Relaxed structures from a DFT study of Sn on Si's site next to interstitial C in Si (Fd-3m)

They can include metastable forms, forms that only their symmetry keeps from distorting, and reference structures, such as a clean host or a free molecule. Many lattices were held, and may come from another functional. Learned potentials proposed many of the starting structures, and made any amorphous part.

A supercell with the defect (1 C, 215 Si and 1 Sn atoms, charge -1, net moment 1 μB), relaxed in HSE06:
217
Lattice="16.3327 0 0 0 0 16.3327 0 -16.3327 0" pbc="T T T"
Si 11.837 -15.918 0.284
Si 14.22 -1.967 0.452
Si 8.859 -12.946 0.629
Si 0.658 -15.672 0.675
Si 6.132 -15.653 0.684
Si 14.278 -12.952 0.681
Si 3.399 -12.932 0.683
Si 0.68 -10.21 0.682
Si 6.128 -10.21 0.689
Si 11.571 -10.216 0.685
Si 3.381 -7.464 0.685
Si 8.849 -7.481 0.683
Si 14.291 -7.478 0.681
Si 6.127 -4.763 0.681
Si 0.611 -4.694 0.683
Si 11.589 -4.738 0.675
Si 3.394 -2.041 0.682
Si 8.871 -2.025 0.678
C 13.002 -0.758 0.962
Sn 10.443 -14.531 2.015
Si 4.765 -14.293 2.041
Si 2.034 -11.574 2.048
Si 7.508 -11.591 2.025
Si 12.963 -11.548 2.049
Si 4.754 -8.837 2.038
Si 10.21 -8.848 2.041
Si 15.665 -8.831 2.04
Si 1.999 -6.082 2.026
Si 7.491 -6.117 2.048
Si 12.929 -6.112 2.041
Si 4.747 -3.416 2.039
Si 15.53 -3.28 1.993
Si 2.03 -0.679 2.042
Si 7.464 -0.713 2.048
Si 15.621 -14.325 2.052
Si 10.242 -3.368 2.052
Si 12.689 -0.438 2.666
Si 3.397 -15.653 3.401
Si 0.662 -12.946 3.397
Si 6.136 -12.937 3.397
Si 3.401 -10.206 3.4
Si 8.855 -10.22 3.396
Si 14.315 -10.188 3.402
Si 0.68 -7.464 3.398
Si 6.124 -7.485 3.4
Si 11.57 -7.48 3.4
Si 3.381 -4.763 3.398
Si 8.863 -4.744 3.397
Si 14.274 -4.724 3.39
Si 6.104 -2.065 3.401
Si 0.641 -2.024 3.391
Si 8.786 -15.775 3.502
Si 11.691 -12.875 3.499
Si 14.366 -15.545 3.636
Si 11.459 -2.11 3.637
Si 15.641 -6.098 4.747
Si 2.015 -3.392 4.746
Si 2.038 -14.292 4.765
Si 7.479 -14.302 4.776
Si 4.771 -11.57 4.754
Si 10.22 -11.564 4.774
Si 15.655 -11.566 4.771
Si 7.487 -8.855 4.753
Si 2.042 -8.836 4.756
Si 12.932 -8.842 4.76
Si 4.752 -6.126 4.755
Si 10.209 -6.121 4.764
Si 7.481 -3.405 4.771
Si 12.932 -3.447 4.846
Si 4.759 -0.682 4.76
Si 15.7 -0.683 4.85
Si 12.974 -14.21 4.924
Si 10.122 -0.723 4.928
Si 6.113 -15.655 6.133
Si 3.404 -12.926 6.116
Si 8.853 -12.936 6.125
Si 0.687 -10.2 6.117
Si 6.126 -10.209 6.121
Si 11.571 -10.197 6.132
Si 3.402 -7.486 6.123
Si 8.843 -7.488 6.115
Si 14.29 -7.472 6.115
Si 0.675 -4.758 6.121
Si 6.116 -4.77 6.117
Si 3.389 -2.04 6.114
Si 0.717 -15.643 6.176
Si 11.561 -15.645 6.167
Si 14.33 -12.866 6.23
Si 11.561 -4.798 6.174
Si 8.779 -2.081 6.232
Si 14.293 -2.044 6.163
Si 4.759 -14.288 7.483
Si 10.201 -14.283 7.513
Si 15.681 -14.279 7.527
Si 2.048 -11.561 7.479
Si 7.487 -11.571 7.48
Si 12.929 -11.525 7.53
Si 4.765 -8.848 7.484
Si 10.205 -8.843 7.482
Si 15.654 -8.837 7.472
Si 2.04 -6.123 7.479
Si 7.477 -6.131 7.478
Si 12.931 -6.147 7.511
Si 4.753 -3.404 7.472
Si 10.196 -3.431 7.527
Si 15.659 -3.409 7.504
Si 2.066 -0.681 7.511
Si 7.441 -0.679 7.533
Si 12.928 -0.678 7.512
Si 6.122 -12.929 8.841
Si 3.405 -10.207 8.847
Si 8.845 -10.206 8.842
Si 0.683 -7.487 8.84
Si 6.123 -7.489 8.847
Si 3.403 -4.766 8.84
Si 8.833 -15.651 8.862
Si 3.42 -15.65 8.854
Si 14.298 -15.648 8.86
Si 0.705 -12.915 8.864
Si 11.568 -12.916 8.862
Si 14.3 -10.177 8.86
Si 11.566 -7.504 8.852
Si 8.832 -4.789 8.863
Si 14.294 -4.774 8.855
Si 6.093 -2.05 8.861
Si 0.691 -2.044 8.854
Si 11.564 -2.049 8.86
Si 2.066 -14.283 10.203
Si 7.473 -14.286 10.213
Si 12.932 -14.284 10.21
Si 4.766 -11.569 10.208
Si 10.203 -11.557 10.213
Si 15.662 -11.55 10.205
Si 2.042 -8.846 10.207
Si 7.485 -8.849 10.208
Si 12.931 -8.843 10.211
Si 10.199 -6.151 10.202
Si 4.763 -6.126 10.207
Si 15.657 -6.135 10.209
Si 2.052 -3.406 10.209
Si 7.467 -3.413 10.204
Si 12.932 -3.412 10.209
Si 4.759 -0.681 10.212
Si 10.201 -0.683 10.211
Si 15.661 -0.682 10.208
Si 0.709 -15.649 11.542
Si 11.566 -4.794 11.541
Si 6.108 -15.652 11.564
Si 11.57 -15.652 11.563
Si 3.408 -12.927 11.576
Si 8.838 -12.921 11.564
Si 14.3 -12.914 11.553
Si 0.686 -10.202 11.579
Si 6.126 -10.209 11.57
Si 11.569 -10.191 11.564
Si 3.403 -7.486 11.57
Si 8.843 -7.492 11.576
Si 14.296 -7.503 11.563
Si 0.689 -4.772 11.56
Si 6.119 -4.769 11.579
Si 8.83 -2.051 11.554
Si 3.419 -2.046 11.564
Si 14.296 -2.046 11.563
Si 4.757 -14.291 12.935
Si 10.202 -14.285 12.909
Si 15.687 -14.278 12.879
Si 2.047 -11.566 12.937
Si 7.484 -11.567 12.937
Si 12.935 -11.546 12.905
Si 4.765 -8.848 12.931
Si 10.208 -8.84 12.936
Si 15.655 -8.848 12.942
Si 12.927 -6.156 12.9
Si 2.043 -6.127 12.934
Si 7.483 -6.13 12.937
Si 4.765 -3.404 12.942
Si 10.195 -3.439 12.878
Si 15.662 -3.413 12.91
Si 2.072 -0.677 12.9
Si 7.462 -0.686 12.905
Si 12.933 -0.683 12.917
Si 8.812 -15.647 14.236
Si 14.347 -15.637 14.22
Si 11.563 -12.896 14.238
Si 14.298 -4.812 14.23
Si 11.554 -2.099 14.217
Si 0.728 -2.049 14.229
Si 3.399 -15.653 14.298
Si 0.682 -12.932 14.289
Si 6.117 -12.932 14.289
Si 3.407 -10.206 14.297
Si 8.849 -10.201 14.291
Si 14.291 -10.212 14.299
Si 0.683 -7.483 14.3
Si 6.123 -7.491 14.297
Si 11.57 -7.482 14.299
Si 3.401 -4.767 14.3
Si 8.849 -4.765 14.289
Si 6.129 -2.041 14.3
Si 12.982 -14.238 15.519
Si 10.159 -0.729 15.515
Si 7.478 -14.295 15.632
Si 10.21 -11.564 15.635
Si 15.647 -6.117 15.647
Si 12.936 -3.464 15.554
Si 2.034 -3.398 15.646
Si 15.717 -0.685 15.554
Si 2.029 -14.296 15.663
Si 4.765 -11.569 15.658
Si 15.649 -11.583 15.662
Si 2.043 -8.847 15.656
Si 7.487 -8.847 15.658
Si 12.93 -8.848 15.659
Si 4.764 -6.126 15.656
Si 10.214 -6.11 15.664
Si 7.501 -3.398 15.662
Si 4.764 -0.68 15.659
